Relaxed structures: amorphous Si76B16Zr8 oxynitride with 10% N

A learned potential made each cell by melting and quenching, and DFT then relaxed it at 0 K.

A cell of the glass, with its volume free (B6N6O58Si26Zr3), relaxed in r2SCAN+rVV10:
99
Lattice="10.9466 0 0 0 10.9466 0 0 0 10.9466" pbc="T T T"
O 3.137 0.395 0.13
O 0.433 2.847 0.067
O 5.666 1.067 0.217
O 8.771 1.625 0.247
O 8.704 6.123 0.184
O 10.269 8.259 0.198
O 0.431 0.21 0.255
O 0.226 5.163 0.313
Si 1.794 5.614 0.283
Si 1.836 10.374 0.332
O 6.794 4.299 0.631
O 4.407 8.166 0.738
O 2.014 7.104 0.825
B 10.912 3.94 0.855
Si 4.279 1.16 1.009
Si 9.417 7.243 1.136
O 3.829 2.703 1.183
O 2.428 4.728 1.472
Zr 10.373 1.344 1.579
Si 3.041 8.082 1.61
N 2.182 9.555 1.825
O 10.322 3.583 2.016
O 8.283 8.036 2.015
Si 3.588 3.915 2.201
Si 6.416 4.156 2.231
O 10.262 6.485 2.31
O 4.924 4.842 2.373
O 4.537 0.659 2.538
O 9.259 0.114 2.584
O 0.981 0.873 2.765
O 6.115 2.723 2.954
O 7.662 4.783 3.03
O 3.583 7.448 3.006
Si 1.537 10.381 3.192
O 6.289 7.428 3.501
O 6.923 0.399 3.603
Si 5.622 1.311 3.597
Zr 9.471 5.272 3.63
Si 7.837 7.95 3.587
O 3.086 3.418 3.7
O 0.42 9.435 3.945
Si 8.433 0.008 3.952
Si 4.819 7.801 3.997
O 4.889 9.394 4.174
O 2.561 10.68 4.384
N 8.33 9.345 4.525
N 8.673 6.887 4.703
O 9.063 1.198 4.926
O 2.371 5.622 4.85
Si 4.024 10.479 4.939
B 0.707 8.643 5.013
N 4.832 1.084 5.113
Si 2.95 4.148 5.123
O 10.632 4.497 5.119
O 1.98 8.187 5.234
O 4.391 7.14 5.437
Si 9.063 8.268 5.669
Si 2.808 6.923 5.758
O 10.688 8.286 5.896
O 4.288 4.046 6.003
O 1.672 3.634 6.196
B 0.405 4.503 6.207
Si 9.457 1.552 6.454
O 0.149 1.671 6.579
O 3.95 10.247 6.563
Si 4.383 0.877 6.782
O 8.73 2.943 6.974
O 2.95 1.637 7.069
B 5.07 4.184 7.136
Si 1.501 2.242 7.22
O 6.281 3.57 7.159
O 8.532 8.605 7.189
O 9.012 0.249 7.256
O 0.188 5.081 7.416
N 2.509 6.473 7.351
O 5.383 1.049 7.996
Si 7.601 3.401 8.09
O 4.653 4.878 8.227
Si 9.004 9.851 8.153
Si 1.162 6.048 8.33
Si 3.55 5.998 8.625
O 1.297 2.612 8.782
O 10.473 9.603 8.758
O 0.256 7.18 8.982
O 7.724 4.698 9.099
O 7.607 2.128 9.166
O 9.954 2.285 9.211
O 4.222 7.301 9.199
O 8.055 10.202 9.38
Zr 6.321 0.193 9.548
N 2.23 5.428 9.58
B 0.256 2.564 9.668
Si 0.196 8.583 9.805
O 5.634 9.329 9.782
B 8.798 1.986 9.94
O 1.67 9.213 10.128
Si 5.218 7.888 10.313
O 6.322 6.693 10.446
Si 7.36 5.447 10.547

A cell of the glass, with its volume free (B5N7O57Si27Zr3), relaxed in r2SCAN+rVV10:
99
Lattice="11.318 0 0 0 11.318 0 0 0 11.318" pbc="T T T"
Si 9.654 10.475 0.124
O 10.736 9.362 0.405
Si 5.232 11.069 0.442
O 8.154 9.744 0.667
O 4.697 1.221 0.806
O 8.307 4.527 0.763
O 9.735 0.575 0.864
O 1.909 9.295 1.122
Si 7.187 3.48 1.194
O 11.291 3.517 1.182
O 3.89 5.735 1.199
N 0.438 7.022 1.38
Si 0.431 8.698 1.476
O 5.917 10.49 1.783
O 7.952 2.263 1.982
O 5.978 4.149 2.076
Si 7.403 10.033 2.165
Si 9.092 1.15 2.269
Si 4.867 5.291 2.419
B 0.018 6.659 2.552
Si 10.958 3.297 2.727
O 5.686 6.612 2.866
O 11.254 9.259 2.937
O 8.332 11.139 2.886
O 7.268 8.686 3
N 10.421 1.717 3.193
O 9.725 4.276 3.237
O 0.936 3.773 3.6
O 3.84 4.8 3.565
O 10.923 6.468 3.749
Si 5.997 7.936 3.709
O 4.71 8.916 3.842
O 2.165 9.306 4.187
Si 9.956 5.312 4.445
Si 0.58 9.555 4.406
Si 10.764 1.189 4.82
Si 3.457 8.597 4.845
O 0.141 11.043 4.836
O 8.603 6.035 4.901
Si 3.617 5.247 5.11
Si 0.946 3.761 5.246
O 6.512 7.591 5.193
N 3.56 6.947 5.322
O 5.389 2.545 5.448
O 9.297 1.143 5.515
O 0.497 2.197 5.557
O 0.096 8.535 5.564
N 10.866 4.69 5.721
B 5.842 3.764 5.848
O 5.062 4.877 5.839
N 2.321 4.464 5.92
Si 7.874 7.128 5.863
O 6.977 0.851 6.023
O 8.854 8.382 6.111
B 5.762 1.445 6.212
B 8.299 0.66 6.318
O 7.144 3.84 6.316
O 3.599 9.111 6.41
Si 10.353 8.275 6.752
Si 3.831 7.569 6.972
O 4.844 1.041 7.141
Si 10.579 5.167 7.332
O 7.613 6.362 7.277
O 10.509 6.793 7.38
O 8.632 11.27 7.437
Si 7.661 4.71 7.574
O 5.207 7.399 7.734
O 9.227 4.419 7.817
O 2.683 6.821 7.851
O 10.493 9.392 7.887
O 3.751 3.398 8.122
Zr 2.463 4.896 8.084
O 2.382 1.14 8.248
Si 3.874 1.787 8.225
O 0.458 4.674 8.317
Si 9.855 10.796 8.385
O 11.064 0.537 8.472
O 6.68 4.649 8.808
Si 1.107 1 9.281
Zr 6.292 6.633 9.263
O 4.666 1.558 9.624
O 6.882 8.622 9.648
O 0.752 2.473 9.878
N 9.042 10.518 9.874
O 4.556 5.928 10.01
Si 7.485 9.91 10.273
O 2.12 5.149 10.392
O 9.907 5.164 10.487
N 1.405 11.22 10.498
O 7.807 6.327 10.613
O 6.383 11.04 10.616
Zr 0.28 4.198 10.666
Si 4.957 2.363 10.981
Si 3.635 5.136 11.043
B 8.651 5.372 11.026
O 6.484 2.852 11.183
O 3.914 3.548 11.192
O 3.985 10.157 11.276
Si 2.394 10.313 11.313

A cell of the glass, with its volume free (B6N6O58Si27Zr2), relaxed in r2SCAN+rVV10:
99
Lattice="11.277 0 0 0 11.277 0 0 0 11.277" pbc="T T T"
Zr 9.554 1.249 0.071
O 8.923 10.042 0.111
O 6.544 3.286 0.237
O 8.689 7.441 0.248
Si 3.177 7.066 0.336
O 3.059 5.429 0.403
O 3.797 1.028 0.518
O 1.901 10.619 0.475
Si 3.516 10.684 0.543
O 9.945 3.026 0.838
O 11.091 6.352 0.77
N 1.364 3.342 0.959
O 4.607 7.452 0.99
Si 8.255 8.819 1.023
O 6.672 9.07 1.079
O 7.85 1.146 1.271
O 1.993 7.673 1.283
Si 6.753 2.244 1.423
Si 2.385 4.517 1.579
N 11.205 0.985 1.675
Si 11.248 2.668 1.783
Si 5.278 8.69 1.809
O 11.187 9.657 1.797
Si 0.933 10.923 1.767
Si 0.803 6.786 1.97
N 4.098 9.947 1.978
O 3.609 3.821 2.464
O 8.883 8.796 2.518
B 4.692 3.149 2.584
O 1.588 5.496 2.592
N 5.797 2.475 2.712
Si 10.434 8.909 2.997
O 1.989 10.689 3.032
O 11.183 7.466 3.105
B 3.106 9.876 3.052
O 11.082 3.375 3.228
O 5.639 8.174 3.298
O 3.254 8.952 4.07
Si 4.516 7.976 4.444
O 10.605 9.621 4.421
O 4.161 6.411 4.563
O 3.715 1.726 4.83
Si 0.27 3.575 4.755
O 1.797 3.074 4.863
B 3.131 2.97 5.023
O 0.176 5.116 5.235
O 3.944 3.993 5.372
O 10.621 2.664 5.704
O 0.468 7.664 5.812
Si 3.901 5.523 5.911
O 5.094 8.354 5.883
Si 10.832 8.989 5.9
O 4.992 10.958 6.059
Si 3.876 0.83 6.162
Si 0.837 6.173 6.273
O 2.423 5.933 6.411
O 9.337 8.675 6.415
O 2.466 0.133 6.481
Si 5.336 9.596 6.861
O 0.302 10.021 6.862
O 4.982 5.694 7.096
O 6.899 9.579 7.224
O 4.285 1.889 7.331
Si 10.361 2.329 7.267
O 8.923 1.587 7.376
Si 1.196 11.233 7.436
Si 8.184 8.649 7.53
O 7.722 7.109 7.694
O 0.257 5.979 7.757
N 0.253 1.297 7.865
O 6.763 1.163 8.006
O 10.232 3.73 8.101
O 4.314 9.393 8.123
B 8.022 1.619 8.386
Si 5.434 1.955 8.439
Zr 6.316 6.081 8.553
Si 11.011 4.927 8.844
O 5.935 3.459 8.873
O 8.795 9.31 8.872
O 1.506 11.063 9.046
B 0.413 0.725 9.274
O 5.602 7.64 9.533
Si 4.334 8.661 9.578
N 8.267 2.177 9.724
O 0.984 4.29 9.671
O 4.894 1.289 9.805
O 7.488 5.058 9.837
O 10.051 5.813 9.8
O 10.456 11.17 9.847
Si 7.208 3.485 10.003
Si 9.823 9.678 10.029
O 3.11 7.671 10.1
O 2.965 2.616 10.157
O 0.424 1.757 10.298
O 10.757 8.381 10.308
B 3.849 1.663 10.576
Si 1.432 3.014 10.554
O 4.312 9.897 10.641
Si 10.136 6.97 10.903

A cell of the glass, with its volume free (B5N7O57Si27Zr3), relaxed in r2SCAN+rVV10:
99
Lattice="11.2716 0 0 0 11.2716 0 0 0 11.2716" pbc="T T T"
O 7.06 0.469 0.021
O 4.745 2.587 0.149
O 2.348 4.315 0.113
O 9.526 1.314 0.508
Zr 0.111 2.018 0.531
N 7.467 3.195 0.46
Si 6.907 8.384 0.495
Si 5.987 10.634 0.543
O 10.943 3.938 0.745
Si 7.96 1.557 0.833
Si 11.107 5.58 0.897
O 4.586 0.059 0.967
Si 5.442 5.702 1.119
O 6.329 7.042 1.14
O 3.892 6.016 1.413
Si 2.552 5.095 1.543
O 9.891 6.407 1.528
O 6.811 9.636 1.578
O 1.169 5.925 1.765
Si 7.268 3.53 2.211
O 6.042 4.635 2.198
O 0.475 1.402 2.304
N 7.355 1.766 2.444
O 9.002 8.278 2.649
B 9.495 7.007 2.693
O 2.731 4.22 2.944
O 8.57 4.178 2.973
B 8.236 8.889 3.632
Si 0.635 1.006 3.834
O 9.57 6.354 3.9
O 8.454 10.214 3.899
O 2.08 0.326 3.996
O 2.812 6.592 3.955
Si 7.196 1.644 4.129
O 4.53 10.449 4.106
O 6.534 3.141 4.24
Si 2.999 5.021 4.347
Si 8.728 5.057 4.349
O 7.325 8.149 4.306
O 10.84 11.19 4.379
O 0.427 2.358 4.704
O 8.666 1.392 4.779
O 4.799 7.925 4.781
O 2.39 9.093 4.84
Si 3.034 10.579 4.755
O 4.512 4.726 4.893
O 7.215 5.409 4.855
Si 9.313 11.167 4.882
Si 3.237 7.723 5.032
O 6.163 0.881 5.079
Si 6.04 4.346 5.225
Si 6.202 8.246 5.486
Si 5.269 10.901 5.526
O 9.511 4.329 5.574
O 1.931 4.85 5.595
B 0.795 2.478 6.011
N 3.678 11.233 6.24
O 2.071 2.161 6.345
N 6.267 9.751 6.261
O 9.195 10.666 6.411
O 2.956 7.084 6.5
O 6.358 7.074 6.586
O 6.198 3.833 6.75
Si 1.849 5.96 6.831
O 8.982 6.81 6.85
O 0.421 6.771 6.924
O 11.135 2.802 6.968
Si 9.856 3.78 7.059
Si 3.033 1.203 7.206
O 4.323 2.101 7.67
Si 10.313 6.584 7.745
Si 7.51 6.775 7.656
Zr 7.748 10.383 7.685
O 8.533 3.138 7.755
O 6.682 0.747 8.005
Si 7.159 4.011 8.054
O 10.414 4.954 8.121
O 2.095 5.179 8.226
O 7.622 8.246 8.475
O 2.181 0.857 8.554
Si 5.475 1.554 8.64
N 7.368 5.494 8.652
O 4.246 8.816 8.717
O 10.112 7.579 9.027
O 6.239 2.996 9.237
O 9.007 10.075 9.284
Si 8.885 8.504 9.563
B 1.792 1.466 9.718
O 0.713 2.437 9.715
B 4.987 9.026 9.659
O 4.738 0.706 9.789
Zr 1.129 4.493 9.783
O 0.153 5.962 10.618
N 5.839 9.289 10.708
Si 6.022 3.453 10.897
O 5.567 4.996 10.929
N 2.276 1.255 11.036
O 8.332 8.117 11.037
Si 3.945 1.158 11.187

A cell of the glass, with its volume free (B6N6O58Si26Zr3), relaxed in r2SCAN+rVV10:
99
Lattice="11.1601 0 0 0 11.1601 0 0 0 11.1601" pbc="T T T"
Si 10.171 4.275 0.204
O 2.674 2.038 0.268
N 6.541 5.772 0.285
Si 3 6.227 0.333
B 0.404 6.649 0.35
O 8.422 7.912 0.257
Si 9.149 9.272 0.647
O 2.577 4.687 0.674
B 6.514 9.885 0.659
O 0.218 3.472 1.006
Si 7.008 7.337 0.992
Si 1.839 3.318 1.064
O 8.854 4.322 1.135
N 5.956 8.675 1.116
O 7.884 10.265 1.077
Si 7.456 5.047 1.549
O 11.145 7.288 1.487
Zr 3.645 9.069 1.508
O 5.016 2.196 1.602
O 3.488 7.051 1.633
Si 3.519 1.563 1.685
O 3.653 11.146 1.889
O 10.026 9.442 2.049
O 1.68 9.264 2.083
O 7.632 6.511 2.298
O 7.448 1.506 2.418
Si 0.297 8.572 2.427
N 2.482 2.699 2.548
O 6.666 4.028 2.492
Si 6.204 2.503 2.652
Zr 8.632 0.05 2.839
O 10.377 0.862 3.228
O 0.192 8.183 3.978
O 7.617 10.197 4.132
O 5.695 2.308 4.164
Si 2.22 3.164 4.174
O 0.709 2.754 4.54
Si 10.632 1.73 4.569
O 2.455 4.735 4.607
O 5.732 8.801 4.58
N 9.25 2.664 4.899
B 6.674 9.73 4.987
O 3.225 2.301 5.098
O 3.691 7.044 5.185
Si 4.781 2.375 5.483
B 9.278 3.98 5.521
O 10.24 4.913 5.493
Si 0.507 8.146 5.559
O 10.835 0.616 5.744
Si 4.772 8.136 5.739
Si 2.646 5.897 5.75
O 1.625 9.247 5.943
B 8.249 2.538 5.955
N 1.073 6.589 6.118
O 5.175 3.7 6.325
O 10.259 8.535 6.276
O 6.657 10.189 6.29
O 5.071 1.056 6.354
O 7.689 1.431 6.441
O 8.156 3.877 6.369
O 3.925 9.36 6.371
Si 10.963 5.605 6.783
O 5.778 7.51 6.845
B 2.653 9.227 6.844
Si 6.471 0.513 6.933
O 3.342 5.34 7.122
Si 11.122 0.87 7.308
O 1.536 0.944 7.631
O 9.784 6.39 7.577
O 10.356 2.247 7.735
Si 4.445 4.262 7.669
Si 9.645 7.985 7.679
O 0.343 4.536 7.858
O 8.122 8.466 7.875
Si 6.56 8.1 8.145
O 2.449 8.967 8.171
O 10.421 10.883 8.214
O 3.68 3.025 8.358
O 6.399 0.547 8.542
Si 10.925 3.335 8.795
O 5.517 4.732 8.79
O 5.714 9.286 8.82
O 10.636 8.426 8.904
Zr 2.592 1.682 9.159
O 6.55 6.985 9.276
Si 10.904 9.936 9.413
Si 5.43 10.748 9.439
N 3.788 11.113 9.356
Si 2.742 9.794 9.538
O 0.989 2.768 9.655
O 9.782 3.65 9.914
O 1.231 10.346 9.927
Si 5.663 5.842 9.975
O 4.115 6.208 10.322
O 9.941 10.091 10.701
O 3.316 8.949 10.774
O 1.61 6.88 10.926
O 10.724 5.733 10.977
O 5.974 10.803 10.981

A cell of the glass, with its volume free (B6N6O58Si26Zr3), relaxed in r2SCAN+rVV10:
99
Lattice="11.1523 0 0 0 11.1523 0 0 0 11.1523" pbc="T T T"
O 0.682 7.406 0.063
O 7.433 9.918 0.076
N 4.434 6.366 0.254
Si 4.312 7.947 0.317
O 5.36 0.296 0.366
N 0.084 4.873 0.437
Si 5.818 9.915 0.444
B 8.199 11.021 0.469
B 4.202 1.031 0.577
O 1.051 2.018 0.757
Si 4.676 4.881 0.898
N 8.577 5.376 0.948
Si 11.134 3.216 0.965
Si 0.493 6.322 1.239
N 5.009 8.996 1.614
O 8.027 0.336 1.716
O 4.015 1.696 1.744
O 3.432 4.339 1.839
O 5.95 4.841 1.941
Si 7.505 4.599 2.065
O 7.777 3.001 2.222
B 9.121 5.966 2.189
O 1.767 6.272 2.266
N 10.324 6.704 2.318
O 11.057 3.233 2.59
Si 8.049 1.53 2.794
Si 2.757 5.211 3.008
Si 3.55 1.338 3.245
O 8.252 5.555 3.208
Si 4.359 9.372 3.16
O 3.882 10.916 3.355
O 2.017 1.747 3.526
O 0.326 8.443 3.529
O 2.976 8.577 3.456
B 10.827 7.227 3.565
O 9.391 1.419 3.662
O 6.853 1.106 3.781
Si 0.946 2.947 3.811
O 3.923 5.886 3.918
O 1.829 4.295 3.989
O 4.524 2.058 4.366
Si 1.665 8.739 4.386
O 5.452 9.123 4.362
O 10.795 6.491 4.74
Si 5.912 1.456 4.993
Si 9.605 2.145 5.104
O 0.014 2.602 5.106
O 6.236 5.074 5.125
O 1.537 10.16 5.147
O 8.586 3.429 5.163
Si 4.666 5.542 5.335
O 1.674 7.538 5.527
B 0.649 6.538 5.667
O 5.712 0.141 5.905
Si 7.267 4.057 5.875
Si 5.286 9.702 5.877
O 6.332 2.656 6.039
O 3.863 4.308 6.013
O 3.013 0.98 6.232
O 9.177 1.038 6.212
O 3.742 9.589 6.317
O 4.394 6.736 6.395
Si 2.502 10.64 6.376
O 0.879 5.755 6.722
Zr 3.933 2.6 6.962
O 6.11 8.945 7.036
O 7.796 4.814 7.194
Zr 2.64 6.525 7.444
Si 9.149 0.491 7.745
O 1.86 10.392 7.816
O 2.307 3.005 7.916
O 10.496 10.809 8.021
O 7.967 10.595 8.167
O 9.106 1.872 8.606
O 5.16 2.718 8.555
O 7.707 7.159 8.642
Si 7.831 5.528 8.653
Zr 6.979 8.97 8.743
O 2.961 5.122 8.752
O 2.027 7.763 8.841
Si 0.71 10.79 8.856
B 2.474 3.882 8.955
O 6.584 4.867 9.432
O 9.228 5.166 9.417
O 0.971 1.095 9.483
Si 5.962 3.398 9.778
O 0.702 9.691 10.037
Si 8.768 1.997 10.186
O 2.212 3.407 10.202
O 7.211 2.46 10.283
Si 1.592 8.353 10.278
O 5.41 8.887 10.319
Si 1.899 1.862 10.546
O 8.983 0.456 10.708
O 3.266 1.006 10.744
Si 9.63 4.732 10.93
O 4.964 3.638 11.017
N 9.739 3.01 11.105
O 2.923 8.72 11.13
